Relaxed structures: Fd-3m MgSc2S4(100) on P-3m1 Sm2O2S(01-11)

2 cells of MgSc2S4(100) on 4 of Sm2O2S(01-11), with [011] along [2-1-10]; the film is strained by +3.5% and +0.0% in the plane and −2.2% along its normal. The learned potential PET-MAD placed the film on the substrate, for up to three pairs of terminations. DFT then relaxed up to 6 Å on each side of the interface, with the rest of the substrate held and the rest of the film rigid, and the same atoms of each slab alone.

The interface (14 Mg, 48 O, 80 S, 28 Sc and 48 Sm atoms), relaxed in r2SCAN+rVV10:
218
Lattice="-7.7838 0 0 0 -15.0358 0 0 0 50.4" pbc="T T F"
O -3.892 -11.769 6.944
O 0 -11.769 6.944
O -5.838 -4.251 6.944
O -1.946 -4.251 6.944
Sm -5.839 -12.739 7.484
Sm -1.947 -12.739 7.484
S -5.836 -7.595 7.485
S -1.944 -7.595 7.485
Sm -3.893 -5.221 7.484
Sm -0.001 -5.221 7.484
S -7.782 -0.077 7.485
S -3.89 -0.077 7.485
Sm -3.893 -9.753 7.875
Sm -0.001 -9.753 7.875
Sm -5.839 -2.235 7.875
Sm -1.947 -2.235 7.875
O -5.838 -10.717 8.55
O -1.946 -10.717 8.55
O -3.892 -3.199 8.55
O 0 -3.199 8.55
O -5.836 -13.307 9.642
O -1.944 -13.307 9.642
O -7.782 -5.789 9.642
O -3.89 -5.789 9.642
Sm -3.892 -14.325 10.291
Sm 0 -14.325 10.291
Sm -5.838 -6.808 10.291
Sm -1.946 -6.808 10.291
S -3.893 -9.026 10.523
S -0.002 -9.026 10.523
S -5.839 -1.508 10.523
S -1.947 -1.508 10.523
Sm -5.836 -11.252 10.69
Sm -1.944 -11.252 10.69
Sm -7.782 -3.734 10.69
Sm -3.89 -3.734 10.69
O -7.782 -12.244 11.345
O -3.89 -12.244 11.345
O -5.836 -4.726 11.345
O -1.944 -4.726 11.345
O -3.892 -14.785 12.495
O 0 -14.785 12.495
O -5.838 -7.267 12.495
O -1.946 -7.267 12.495
Sm -3.892 -8.31 13.229
Sm 0 -8.31 13.229
Sm -5.838 -0.792 13.229
Sm -1.946 -0.792 13.229
S -5.838 -10.503 13.386
S -1.946 -10.503 13.386
S -3.892 -2.985 13.386
S 0 -2.985 13.386
Sm -3.892 -12.695 13.544
Sm 0 -12.695 13.544
Sm -5.838 -5.177 13.544
Sm -1.946 -5.177 13.544
O -5.838 -13.738 14.277
O -1.946 -13.738 14.277
O -3.892 -6.22 14.277
O 0 -6.22 14.277
O -3.892 -8.778 15.508
O 0 -8.778 15.508
O -5.838 -1.26 15.508
O -1.946 -1.26 15.508
Sm -5.838 -9.821 16.242
Sm -1.946 -9.821 16.242
Sm -3.892 -2.303 16.242
Sm 0 -2.303 16.242
S -3.892 -12.014 16.399
S 0 -12.014 16.399
S -5.838 -4.496 16.399
S -1.946 -4.496 16.399
Sm -5.838 -14.206 16.556
Sm -1.946 -14.206 16.556
Sm -3.892 -6.688 16.556
Sm 0 -6.688 16.556
O -5.838 -7.731 17.29
O -1.946 -7.731 17.29
O -3.892 -0.213 17.29
O 0 -0.213 17.29
O -5.834 -10.299 18.506
O -1.944 -10.296 18.507
O -3.888 -2.767 18.513
O -0.019 -2.774 18.513
Sm -3.874 -11.343 19.221
Sm -5.835 -3.825 19.221
Sm -0.015 -11.33 19.251
Sm -1.966 -3.801 19.26
S -5.842 -13.501 19.415
S -1.946 -13.545 19.415
S -3.889 -6.015 19.409
S -0.012 -5.983 19.421
Sm -5.837 -8.202 19.568
Sm -1.939 -8.205 19.573
Sm -3.882 -0.683 19.592
Sm -0.024 -0.687 19.579
O -3.903 -9.263 20.27
O -7.763 -9.248 20.265
O -5.851 -1.741 20.255
O -1.949 -1.725 20.324
O -3.78 -11.822 21.483
O -0.099 -11.816 21.53
O -5.791 -4.322 21.466
O -2.046 -4.278 21.537
Sm -5.829 -12.83 22.138
Sm -0.038 -5.314 22.189
Sm -1.962 -12.909 22.32
S -1.927 -7.559 22.333
Sm -3.887 -5.406 22.263
S -3.958 -0.02 22.447
S -7.754 -15.025 22.456
Sm -3.914 -9.72 22.484
S -5.835 -7.481 22.471
Sm -5.903 -2.22 22.469
Sm -7.72 -9.699 22.558
Sm -1.907 -2.191 22.637
O -5.789 -10.785 22.996
O -7.768 -3.267 23.076
O -1.968 -10.648 23.492
O -4.083 -3.302 23.477
S -2.656 -5.678 24.971
S -2.175 -13.189 25.116
Sc -3.657 -3.533 25.348
Sc -1.633 -10.892 25.398
S -7.501 -9.353 25.372
S -1.974 -1.89 25.5
Mg -2.731 -14.96 26.574
Mg -2.848 -6.716 27.038
S -4.984 -11.197 27.616
S -4.943 -3.653 27.628
Sc -6.833 -9.404 27.686
S -4.976 -14.955 27.84
S -0.822 -11.261 27.943
S -5.012 -7.415 27.874
S -0.628 -14.899 28.001
S -0.717 -7.339 27.986
S -0.627 -3.71 28.033
Sc -6.692 -12.976 28.073
Sc -6.746 -5.501 28.147
Sc -6.803 -1.819 28.074
Mg -3.016 -11.206 29.085
Mg -2.833 -3.624 29.119
S -6.748 -9.184 30.405
Sc -4.719 -14.934 30.456
Sc -0.904 -14.906 30.506
S -6.678 -13.216 30.532
S -2.841 -13.199 30.516
S -2.85 -9.19 30.509
Sc -4.791 -7.508 30.468
Sc -0.9 -7.482 30.506
S -2.873 -5.7 30.473
S -6.689 -1.604 30.528
S -2.825 -1.624 30.508
S -6.694 -5.737 30.589
Mg -6.743 -11.168 31.827
Mg -6.743 -3.65 31.827
S -4.635 -14.926 33.047
S -4.635 -7.408 33.047
S -1.071 -14.927 33.054
Sc -2.853 -13.047 33.086
S -4.634 -11.167 33.122
S -1.071 -11.167 33.117
Sc -2.853 -9.288 33.086
S -1.071 -7.409 33.054
Sc -2.853 -5.529 33.086
S -4.634 -3.649 33.122
S -1.071 -3.649 33.117
Sc -2.853 -1.77 33.086
Mg -6.742 -14.927 34.344
Mg -6.742 -7.409 34.344
S -6.743 -12.906 35.714
S -2.851 -12.906 35.658
Sc -4.798 -11.168 35.691
Sc -0.904 -11.167 35.682
S -6.743 -9.429 35.715
S -2.852 -9.43 35.658
S -6.743 -5.388 35.714
S -2.851 -5.388 35.658
Sc -4.798 -3.65 35.691
Sc -0.904 -3.649 35.682
S -6.743 -1.911 35.715
S -2.852 -1.912 35.658
Mg -2.851 -14.927 37.029
Mg -2.851 -7.409 37.029
Sc -6.749 -13.121 38.243
S -5.029 -11.161 38.226
S -0.753 -11.217 38.241
S -4.986 -7.552 38.229
Sc -6.749 -5.603 38.243
S -0.753 -3.699 38.241
S -5.029 -3.643 38.226
S -4.986 -0.034 38.229
Sc -6.856 -9.326 38.357
Sc -6.856 -1.808 38.357
S -0.801 -14.927 38.461
S -0.801 -7.409 38.461
Mg -2.898 -11.007 39.366
Mg -2.898 -3.489 39.366
S -3.016 -13.181 40.623
S -3.016 -5.663 40.623
S -6.481 -13.261 40.707
Sc -4.753 -7.59 40.682
S -6.481 -5.743 40.707
Sc -4.753 -0.072 40.682
S -6.785 -9.124 41.014
S -6.785 -1.606 41.014
Sc -0.848 -14.538 41.105
Sc -0.848 -7.02 41.105
S -2.785 -9.25 41.169
S -2.785 -1.732 41.169
Mg -6.647 -11.428 42.373
Mg -6.647 -3.911 42.373
Sc -2.862 -11.533 42.554
Sc -2.862 -4.015 42.554
S -0.831 -12.799 43.09
S -0.831 -5.281 43.09
S -4.793 -11.621 43.802
S -4.793 -4.104 43.802

The strained slab of Fd-3m MgSc2S4(100) alone (14 Mg, 56 S and 28 Sc atoms), relaxed in r2SCAN+rVV10:
98
Lattice="-7.7838 0 0 0 -15.0358 0 0 0 32" pbc="T T F"
S -3.004 -5.628 6.542
S -2.984 -1.584 6.53
S -0.965 -13.047 7.295
S -0.988 -9.186 7.304
Sc -2.8 -3.604 7.673
Mg -2.527 -14.904 8.009
Sc -2.178 -11.124 7.992
Mg -2.566 -7.34 8.034
S -4.856 -11.123 9.045
Sc -7.051 -13.049 9.375
Sc -7.065 -9.189 9.375
S -0.701 -3.601 9.373
S -5.038 -14.826 9.471
S -5.043 -7.417 9.471
S -4.792 -3.602 9.466
S -0.729 -7.107 9.723
Sc -6.621 -5.439 9.725
Sc -6.618 -1.763 9.726
S -0.724 -0.093 9.724
S -0.886 -11.123 10.084
Mg -3.333 -11.121 10.991
Mg -2.725 -3.601 10.952
S -6.732 -13.118 12.034
S -6.737 -9.121 12.034
Sc -4.789 -14.821 12.087
Sc -4.792 -7.419 12.089
Sc -0.88 -14.86 12.199
S -2.872 -13.161 12.205
S -2.873 -9.079 12.204
Sc -0.882 -7.377 12.199
S -2.852 -5.66 12.208
S -6.689 -5.629 12.188
S -6.688 -1.574 12.19
S -2.848 -1.543 12.21
Mg -6.772 -11.12 13.503
Mg -6.772 -3.602 13.503
S -4.663 -14.878 14.723
S -1.1 -14.879 14.73
S -4.663 -7.36 14.723
S -1.1 -7.361 14.73
Sc -2.882 -12.999 14.762
S -4.662 -11.119 14.798
S -1.1 -11.119 14.793
Sc -2.882 -9.24 14.762
Sc -2.882 -5.481 14.762
S -4.662 -3.602 14.798
S -1.1 -3.601 14.793
Sc -2.882 -1.722 14.762
Mg -6.771 -14.879 16.02
Mg -6.771 -7.361 16.02
S -2.88 -12.858 17.334
S -2.88 -9.382 17.334
S -2.88 -5.34 17.334
S -2.88 -1.864 17.334
S -6.772 -12.858 17.39
Sc -4.826 -11.12 17.367
Sc -0.932 -11.119 17.358
S -6.771 -9.381 17.39
S -6.772 -5.34 17.39
Sc -4.826 -3.603 17.367
Sc -0.932 -3.601 17.358
S -6.771 -1.863 17.39
Mg -2.88 -14.879 18.704
Mg -2.88 -7.361 18.704
S -5.014 -15.022 19.905
Sc -6.778 -13.073 19.919
S -0.782 -11.169 19.917
S -5.058 -11.113 19.902
S -5.014 -7.504 19.905
Sc -6.778 -5.555 19.919
S -0.782 -3.651 19.917
S -5.058 -3.595 19.902
Sc -6.884 -9.278 20.033
Sc -6.884 -1.76 20.033
S -0.829 -14.879 20.137
S -0.829 -7.361 20.137
Mg -2.927 -10.959 21.042
Mg -2.927 -3.441 21.042
S -3.045 -13.133 22.299
S -3.045 -5.616 22.299
S -6.51 -13.213 22.383
Sc -4.782 -7.543 22.358
S -6.51 -5.695 22.383
Sc -4.782 -0.025 22.358
S -6.814 -9.076 22.69
S -6.814 -1.558 22.69
Sc -0.876 -14.49 22.781
S -2.814 -9.202 22.845
Sc -0.876 -6.972 22.781
S -2.814 -1.684 22.845
Mg -6.675 -11.381 24.049
Mg -6.675 -3.863 24.049
Sc -2.89 -11.486 24.23
Sc -2.89 -3.967 24.23
S -0.859 -12.751 24.766
S -0.859 -5.233 24.766
S -4.821 -11.573 25.478
S -4.821 -4.056 25.478
